Relaxed structures: amorphous Ge11Se45Te44

A learned potential made each cell by melting and quenching, and DFT then relaxed it at 0 K.

A cell of the glass, with its volume free (Ge11Se45Te44), relaxed in r2SCAN+rVV10:
100
Lattice="14.8804 0 0 0 14.8804 0 0 0 14.8804" pbc="T T T"
Se 10.137 11.972 0.145
Te 6.085 12.363 0.143
Te 7.149 2.894 0.868
Te 5.502 6.93 0.973
Te 2.76 7.582 0.965
Se 8.755 6.084 1.065
Se 12.01 0.262 1.323
Te 11.414 8.448 1.324
Te 11.415 4.644 1.429
Se 13.752 3.299 1.473
Se 13.974 11.805 1.568
Te 13.906 9.287 2.023
Ge 10.431 13.466 1.983
Te 2.55 10.063 2.127
Te 5.311 1.222 2.161
Te 6.572 9.303 2.214
Te 2.83 2.936 2.405
Se 8.265 14.377 2.414
Se 2.213 13.732 2.461
Te 0.748 5.321 2.784
Ge 8.313 7.47 2.899
Te 9.548 3.493 3.295
Te 5.343 4.98 3.532
Te 4.652 13.047 3.465
Se 10.302 8.521 3.711
Ge 13.384 12.494 3.761
Se 11.026 12.324 3.996
Te 7.622 12.448 4.093
Se 13.82 14.807 4.102
Se 2.39 6.879 4.186
Se 11.059 1.688 4.293
Te 12.321 6.142 4.302
Ge 1.307 14.777 4.325
Se 2.141 2.098 4.705
Se 14.215 4.402 4.704
Se 7.304 6.272 4.714
Te 7.208 2.151 5.229
Se 7.114 9.844 5.639
Se 14.406 11.345 5.584
Te 4.824 3.972 6.108
Se 13.705 7.551 6.075
Te 4.415 13.999 6.126
Te 4.939 8.387 6.214
Te 12.61 9.77 6.448
Se 1.896 13.67 6.358
Se 3.215 10.214 6.509
Te 7.963 13.952 6.523
Ge 11.072 2.116 6.638
Te 2.743 6.006 6.554
Te 10.127 5.698 6.926
Te 8.7 3.026 7.439
Se 14.483 2.134 7.609
Se 12.578 3.68 7.641
Se 9.23 11.954 7.626
Se 11.333 14.863 7.642
Se 7.582 10.352 7.948
Ge 13.333 0.483 8.84
Se 6.553 5.786 8.807
Se 0.817 8.028 8.813
Te 3.55 10.934 8.959
Se 14.237 13.184 8.951
Se 8.276 0.783 9.096
Te 9.028 6.606 9.313
Se 2.647 4.597 9.378
Se 11.848 7.747 9.38
Te 4.018 0.431 9.542
Te 6.175 2.072 9.841
Te 5.367 7.693 9.953
Te 11.255 10.158 10.133
Te 1.129 10.165 10.156
Ge 1.184 6.233 10.357
Se 1.021 13.701 10.539
Se 14.047 5.007 10.734
Se 12.885 1.238 11.07
Te 7.197 10.515 11.126
Se 10.296 13.125 11.185
Se 3.497 3.642 11.383
Ge 12.895 6.965 11.404
Te 7.701 13.253 11.488
Te 4.367 13.373 11.561
Ge 14.369 14.636 12.179
Te 8.252 4.365 12.372
Se 5.784 6.975 12.423
Se 1.961 7.092 12.4
Se 14.038 8.715 12.459
Te 10.959 3.836 12.682
Ge 3.82 5.617 12.665
Te 11.31 9.558 12.824
Se 11.106 6.425 12.896
Se 13.412 12.638 13.048
Te 6.891 2.021 13.066
Te 8.365 9.142 13.151
Ge 11.155 13.334 13.376
Te 4.421 10.658 13.619
Te 0.873 1.079 13.989
Se 14.493 3.282 14.074
Se 10.899 0.687 14.163
Te 4.672 14.663 14.228
Se 3.901 4.719 14.831
Se 2.199 11.227 14.752

A cell of the glass, with its volume free (Ge11Se45Te44), relaxed in r2SCAN+rVV10:
100
Lattice="14.9013 0 0 0 14.9013 0 0 0 14.9013" pbc="T T T"
Se 12.462 5.513 0.135
Te 2.595 11.83 0.07
Te 6.231 14.221 0.478
Te 4.878 2.203 0.61
Se 6.372 4.227 0.636
Te 7.238 10.988 0.797
Te 2.948 6.303 1.205
Te 11.062 7.226 1.599
Se 12.902 2.186 1.754
Se 12.268 10.774 1.778
Se 9.334 3.398 1.862
Te 14.623 9.083 1.993
Te 8.433 14.806 2.057
Te 2.324 0.042 2.523
Te 5.667 7.463 2.629
Se 2.179 8.298 2.615
Te 3.918 10.89 2.656
Te 4.743 13.528 2.912
Se 2.766 4.476 2.986
Te 8.644 12.019 2.957
Se 13.367 7.224 3.248
Ge 11.105 2.615 3.279
Te 6.044 4.704 3.263
Se 9.565 9.237 3.338
Te 12.833 12.609 3.494
Te 14.444 1.136 3.557
Se 5.731 1.852 3.619
Se 10.781 0.392 4.208
Te 0.552 12.295 4.191
Te 7.769 7.825 4.507
Te 0.516 3.56 4.592
Te 3.427 2.007 4.668
Se 11.727 4.404 4.758
Se 14.636 10.183 5.602
Se 6.911 13.986 5.663
Se 8.359 2.767 5.83
Te 10.895 10.873 5.765
Te 1.826 8.835 6.099
Te 6.839 9.903 6.136
Te 5.003 4.056 6.25
Te 12.671 7.834 6.238
Ge 9.735 0.88 6.312
Se 3.051 12.579 6.541
Ge 10.346 3.851 6.622
Se 5.645 0.495 7.034
Te 14.79 6.215 7.013
Se 0.841 2.491 7.129
Se 3.497 5.948 7.118
Se 8.828 13.793 7.175
Te 14.475 0.308 7.323
Te 9.136 9.564 7.573
Se 12.466 11.905 7.588
Se 11.344 1.975 7.704
Se 9.643 5.577 8.034
Ge 1.483 13.563 8.08
Ge 4.557 13.602 8.103
Se 13.356 4.571 8.477
Se 1.556 8.591 8.668
Se 12.213 8.35 8.845
Te 11.29 13.714 8.974
Se 6.134 12.126 9.12
Ge 11.677 6.088 9.219
Se 6.28 4.455 9.306
Ge 4.452 5.991 9.304
Se 0.299 12.011 9.447
Se 3.017 14.636 9.573
Se 5.412 8.13 9.749
Te 2.314 10.593 10.046
Te 1.859 3.386 10.485
Se 10.004 12.383 10.722
Te 6.738 1.051 10.786
Te 9.466 1.421 10.949
Se 2.865 5.772 11.029
Te 14.639 0.773 11.146
Se 8.72 8.697 11.104
Te 12.742 2.774 11.445
Se 10.924 5.407 11.439
Te 6.229 13.36 11.372
Se 6.959 5.012 11.512
Ge 6.784 7.404 11.534
Se 14.612 6.541 11.95
Ge 14.854 4.19 12.126
Te 11.952 12.029 12.382
Te 3.967 2.793 12.881
Ge 12.423 6.576 12.891
Se 1.002 12.805 12.93
Se 12 8.896 13.008
Se 3.149 0.433 13.055
Se 3.787 8.616 13.232
Ge 9.617 8.849 13.324
Se 4.34 10.941 13.37
Te 9.437 0.576 13.626
Se 5.894 7.763 13.769
Te 0.613 0.563 13.883
Se 9.26 11.126 14.07
Te 12.133 14.011 14.353
Te 0.614 3.414 14.496
Te 10.571 3.107 14.56
Se 8.925 7.094 14.676
Te 14.068 11.893 14.758

A cell of the glass, with its volume free (Ge11Se45Te44), relaxed in r2SCAN+rVV10:
100
Lattice="14.9477 0 0 0 14.9477 0 0 0 14.9477" pbc="T T T"
Te 9.674 11.91 0.095
Te 0.488 12.111 0.491
Se 2.427 0.066 1.098
Se 12.74 8.038 1.305
Se 2.117 9.019 1.293
Te 13.76 5.691 1.599
Ge 4.269 8.044 1.594
Te 8.414 2.135 1.687
Te 5.96 0.788 1.804
Te 11.761 13.964 1.931
Se 4.121 5.773 2.21
Ge 7.656 9.122 2.157
Te 3.144 2.176 2.331
Te 8.303 12.649 2.391
Se 11.841 4.347 2.53
Se 8.168 6.803 2.529
Te 13.867 0.87 2.758
Se 5.408 9.651 2.887
Te 12.715 11.587 3.31
Te 9.385 10.389 3.639
Se 0.983 2.588 3.776
Se 10.03 7.142 3.904
Se 7.578 3.734 4.198
Se 6.083 14.93 4.214
Te 2.742 5.96 4.341
Te 14.228 8.512 4.276
Se 14.719 12.803 4.37
Te 9.816 2.439 4.647
Te 3.227 14.333 4.594
Te 13.12 4.394 4.931
Se 12.801 1.577 4.986
Te 5.456 2.9 5.496
Se 12.718 7.108 5.745
Se 6.478 12.131 5.743
Se 0.987 9.519 5.825
Se 7.007 8.258 5.882
Te 1.956 1.437 6.127
Te 4.844 5.56 6.064
Te 9.004 12.859 6.239
Ge 14.625 11.46 6.34
Te 3.543 12.294 6.319
Te 9.172 7.005 6.553
Te 10.768 3.899 6.866
Se 12.394 11.025 7.035
Se 14.555 3.432 7.239
Ge 6.757 10.24 7.213
Te 8.198 0.423 7.343
Se 11.858 14.823 7.938
Se 1.163 6.86 8.096
Se 7.43 5.786 8.155
Se 4.686 9.731 8.276
Se 0.576 12.37 8.365
Te 2.926 0.045 8.728
Ge 14.502 5.19 8.747
Te 8.771 10.851 8.739
Te 8.582 3.631 8.816
Se 13.675 0.926 8.946
Se 12.246 5.92 9.135
Ge 13.469 11.418 9.168
Te 5.521 1.248 9.431
Se 4.024 4.479 9.357
Te 9.82 0.176 9.527
Ge 2.262 5.952 9.977
Se 13.931 9.258 10.066
Te 5.819 13.196 10.093
Te 1.48 1.796 10.307
Se 7.734 9.227 10.61
Te 11.509 9.153 10.765
Te 5.42 10.319 10.778
Se 12.349 12.714 10.811
Se 0.469 4.692 10.93
Te 14.291 14.412 11.066
Se 3.033 7.817 11.24
Ge 12.055 5.26 11.443
Se 12.437 2.904 11.579
Ge 4.622 4.01 11.608
Se 5.08 1.69 11.897
Se 6.555 5.3 11.932
Se 9.8 5.888 11.904
Te 7.863 13.385 11.887
Te 2.831 12.429 11.986
Se 13.544 6.59 12.738
Se 9.039 2.791 13.038
Te 0.745 10.933 12.98
Se 11.716 9.976 13.16
Se 3.064 4.488 13.353
Ge 3.193 6.858 13.404
Te 1.638 0.978 13.666
Te 4.91 11.47 13.756
Se 6.269 13.598 13.934
Ge 11.923 7.751 14.037
Te 12.418 2.611 14.133
Te 7.165 4.188 14.16
Se 9.983 6.392 14.208
Se 8.854 0.821 14.344
Se 5.202 7.735 14.35
Te 0.126 3.16 14.508
Te 7.881 9.832 14.553
Te 13.71 14.155 14.744
Se 1.302 7.336 14.826

A cell of the glass, with its volume free (Ge11Se45Te44), relaxed in r2SCAN+rVV10:
100
Lattice="14.8254 0 0 0 14.8254 0 0 0 14.8254" pbc="T T T"
Se 8.126 8.044 0.065
Te 0.365 8.855 0.267
Te 5.779 10.462 0.297
Ge 1.512 0.227 0.524
Ge 7.255 3.558 0.67
Se 0.296 2.233 0.837
Se 13.512 5.071 0.802
Te 11.805 11.233 0.833
Ge 3.989 4.926 0.862
Ge 0.631 6.368 0.927
Te 7.303 12.575 1.005
Se 4.601 7.181 1.474
Te 11.812 7.279 1.486
Te 11.491 14.61 1.472
Se 6.982 1.342 1.567
Ge 4.593 1.337 1.72
Te 11.196 2.544 1.764
Ge 6.94 7.032 1.889
Se 10.324 9.575 2.063
Se 3.696 3.359 2.639
Se 7.467 4.85 2.627
Se 1.775 13.995 2.622
Se 2.011 10.24 2.763
Se 1.396 6.048 3.166
Se 4.057 14.477 3.343
Se 7.793 11.978 3.634
Se 12.688 3.179 3.776
Se 7.63 8.093 3.918
Ge 1.692 8.241 4.04
Se 10.745 14.014 3.957
Te 6.126 10.159 4.143
Te 12.486 12.199 4.341
Se 10.28 6.217 4.383
Se 9.05 2.472 4.712
Se 3.078 11.254 4.664
Ge 10.856 3.98 5.029
Se 14.478 8.945 5.091
Te 6.68 14.548 5.183
Te 4.161 5.671 5.402
Se 3.731 8.165 5.377
Te 10.908 10.13 5.46
Te 1.443 2.881 5.694
Te 1.207 14.373 6.038
Se 5.704 1.988 6.13
Se 1.206 11.816 6.08
Te 13.479 7.051 6.454
Ge 7.777 3.058 6.647
Ge 9.562 6.258 6.678
Se 7.356 5.398 6.877
Te 5.272 12.815 6.915
Te 13.904 2.367 6.959
Te 7.056 10.686 7.202
Te 2.145 5.185 7.259
Te 13.223 12.776 7.337
Se 11.173 4.522 7.351
Se 9.519 8.363 7.628
Se 11.769 10.643 7.864
Se 2.55 7.941 8.267
Te 2.629 0.163 8.37
Te 9.353 13.395 8.469
Se 8.804 2.308 8.675
Te 13.994 8.51 8.825
Te 4.269 3.542 9.294
Te 5.102 7.852 9.274
Te 7.067 0.644 9.504
Te 0.429 2.54 9.584
Se 7.952 11.53 9.578
Te 1.922 12.845 9.929
Te 14.007 13.446 10.085
Te 1.174 6.953 10.218
Se 12.212 7.39 10.274
Te 12.688 3.261 10.428
Se 10.81 13.805 10.534
Te 4.952 11.112 10.587
Te 9.617 5.799 10.701
Te 4.25 5.805 10.912
Te 7.943 8.155 10.919
Se 5.619 2.142 11.03
Te 11.115 10.36 11.626
Se 5.073 13.453 11.568
Te 10.32 1.215 11.664
Te 13.833 10.668 11.675
Se 1.489 2.043 12.032
Se 8.284 4.106 11.981
Te 2.969 9.996 12.397
Te 7.429 13.098 12.721
Te 13.824 7.9 12.832
Se 13.142 4.151 12.879
Te 6.494 7.234 13.008
Se 8.331 0.529 13.333
Te 12.965 14.795 13.271
Ge 14.407 2.199 13.397
Se 10.551 11.98 13.56
Se 11.403 7.544 13.853
Se 5.434 3.999 14.054
Se 0.3 13.449 14.076
Se 9.261 3.868 14.208
Se 2.174 5.319 14.234
Te 3.317 11.699 14.445
Se 3.68 0.703 14.456

A cell of the glass, with its volume free (Ge11Se45Te44), relaxed in r2SCAN+rVV10:
100
Lattice="14.9187 0 0 0 14.9187 0 0 0 14.9187" pbc="T T T"
Se 12.573 10.633 0.042
Se 14.792 7.073 0.117
Te 11.068 8.464 0.127
Se 4.39 13.307 0.102
Te 6.943 7.821 0.284
Ge 8.046 13.995 0.373
Se 7.613 11.671 0.622
Se 10.393 14.376 0.695
Se 11.959 3.133 0.824
Se 8.137 2.646 1.015
Te 14.659 1.905 1.237
Te 2.198 5.183 1.241
Te 1.184 11.868 1.17
Te 4.293 9.136 1.353
Ge 10.247 1.699 1.547
Se 2.256 1.074 1.699
Te 6.753 0.716 1.974
Te 14.068 10.182 2.132
Te 4.316 3.492 2.238
Te 13.035 6.687 2.415
Se 8.004 7.571 2.616
Te 2.378 7.387 2.867
Te 9.767 9.471 2.915
Se 8.09 11.45 2.981
Se 5.692 5.463 3.089
Te 12.183 12.101 3.415
Te 4.877 10.562 3.667
Te 0.109 5.229 3.856
Se 4.17 14.429 3.891
Te 10.666 1.806 4.132
Te 14.227 0.921 4.511
Se 11.251 6.689 4.461
Te 2.195 10.49 4.524
Te 0.823 13.467 4.523
Te 9.963 14.065 4.589
Te 6.433 13.972 4.955
Te 3.456 1.77 5.123
Te 8.854 4.515 5.406
Ge 5.188 5.137 5.399
Te 13.708 12.008 5.697
Te 13.257 4.466 5.92
Te 8.237 7.238 6.037
Se 3.061 4.56 6.136
Se 6.684 3.469 6.216
Se 12.233 8.045 6.215
Se 8.917 11.306 6.164
Se 5.647 7.277 6.433
Se 5.271 12.579 6.84
Ge 0.318 1.347 6.88
Te 2.498 7.366 6.916
Se 2.511 10.062 6.985
Se 2.557 0.695 7.286
Te 10.218 14.178 7.392
Se 0.099 3.648 7.538
Ge 7.236 11.603 7.722
Se 11.474 6.669 7.991
Te 11.756 1.371 8.164
Se 13.949 0.083 8.454
Te 11.641 10.716 8.502
Te 9.219 7.726 8.632
Se 6.418 9.652 8.91
Te 13.89 9.148 9.04
Se 8.728 3.518 9.215
Se 3.616 7.533 9.216
Te 7.398 1.364 9.386
Se 5.024 2.393 9.424
Te 0.761 11.134 9.737
Se 7.991 12.773 9.726
Se 1.652 1.809 10.429
Se 12.27 4.342 10.369
Te 11.948 12.557 10.475
Te 5.612 5.257 10.691
Ge 7.329 10.779 10.805
Se 4.306 13.884 10.931
Te 1.845 7.945 11.039
Ge 3.861 1.287 11.213
Se 13.81 5.856 11.208
Ge 8.833 3.866 11.576
Se 9.255 9.626 11.71
Se 13.074 0.684 12.001
Se 5.662 7.462 12.04
Se 9.868 5.954 12.173
Te 14.491 11.127 12.274
Ge 0.451 1.237 12.405
Se 2.149 5.802 12.357
Se 6.697 3.871 12.54
Se 5.69 10.91 12.536
Se 9.882 1.939 12.55
Te 10.383 11.641 12.686
Te 12.209 2.959 12.798
Ge 5.477 13.256 12.89
Se 7.507 14.485 13.007
Se 1.228 14.144 13.312
Se 4.184 1.999 13.455
Te 12.793 6.372 13.678
Se 0.396 3.074 13.928
Te 4.106 6.465 13.938
Te 1.755 10.284 13.896
Ge 2.974 0.239 14.531
Te 9.201 5.977 14.657

A cell of the glass, with its volume free (Ge11Se45Te44), relaxed in r2SCAN+rVV10:
100
Lattice="14.8902 0 0 0 14.8902 0 0 0 14.8902" pbc="T T T"
Te 0.313 5.537 0.467
Se 0.534 9.634 0.451
Te 12.237 2.488 0.557
Se 4.589 1.022 0.943
Se 11.108 12.63 0.921
Se 0.903 0.456 1.06
Te 8.56 1.105 1.298
Te 13.036 9.355 1.285
Te 10.01 3.895 1.38
Se 11.493 6.208 1.521
Ge 4.711 10.215 1.641
Se 3.128 11.976 1.646
Se 7.399 7.185 1.695
Te 4.559 3.25 2.087
Ge 10.463 14.584 2.226
Se 2.01 3.573 2.335
Ge 1.725 10.168 2.432
Se 12.422 0.971 2.575
Se 3.448 8.533 2.769
Se 6.645 10.996 2.766
Te 13.29 11.544 2.971
Ge 7.673 8.92 3.294
Te 0.76 14.414 3.505
Se 6.542 14.709 3.508
Ge 11.745 5.863 3.819
Se 9.742 9.788 4.056
Se 0.361 10.463 4.321
Se 10.148 13.464 4.318
Se 12.842 3.841 4.427
Ge 2.221 4.584 4.524
Se 0.75 6.457 4.609
Te 7.062 3.319 4.758
Se 9.566 5.856 4.838
Te 2.935 0.464 4.906
Se 4.386 5.297 4.948
Se 12.668 7.781 4.898
Te 4.851 13.405 5.018
Se 6.485 7.911 5.069
Ge 8.301 14.739 5.128
Ge 10.374 7.983 5.488
Se 9.061 2.072 5.647
Ge 14.375 4.892 5.896
Te 3.073 8.724 6.149
Se 1.213 3.265 6.252
Te 12.739 0.328 6.49
Se 6.763 9.759 6.545
Te 5.151 3.106 6.74
Se 12.152 11.185 6.728
Te 0.094 13.795 7.017
Se 7.577 13.661 7.096
Se 3.14 11 7.313
Se 9.991 8.166 7.814
Se 13.524 5.657 8.019
Te 9.997 10.775 8.022
Se 13.199 2.342 8.081
Te 14.627 7.933 8.15
Te 2.38 7.154 8.295
Se 6.093 8.543 8.436
Te 6.371 1.079 8.509
Te 13.95 11.619 8.594
Te 10.206 14.048 8.811
Ge 4.497 10.246 9.128
Te 3.758 14.258 9.143
Se 11.237 2.832 9.226
Se 5.959 11.948 9.857
Te 2.6 1.788 9.954
Te 7.958 4.117 10.306
Se 5.584 2.923 10.394
Se 1.822 12.766 10.407
Se 1.458 4.948 10.483
Te 12.6 14.293 10.515
Te 7.747 10.113 10.636
Te 10.876 6.079 10.653
Te 11.82 10.467 10.696
Se 3.02 9.392 10.814
Te 8.338 14.417 10.84
Te 14.137 3.783 11.451
Te 11.658 1.741 11.611
Te 14.604 7.763 11.878
Te 1.144 0.427 12.02
Te 10.298 8.477 12.039
Se 2.954 11.442 12.01
Te 3.343 4.874 12.212
Te 14.176 10.437 12.216
Te 8.985 12.118 12.402
Se 7.232 7.118 12.717
Te 5.199 14.042 12.658
Te 8.511 3.511 12.952
Se 10.758 4.988 12.954
Se 0.522 2.615 13.299
Te 5.144 1.816 13.398
Te 6.3 5.078 13.973
Se 13.385 6.932 13.973
Se 12.473 13.596 14.113
Te 2.598 6.572 14.306
Se 5.094 9.44 14.33
Te 6.998 12.754 14.253
Ge 7.303 8.577 14.627
Te 0.084 13.318 14.649
Se 9.089 10.049 14.7
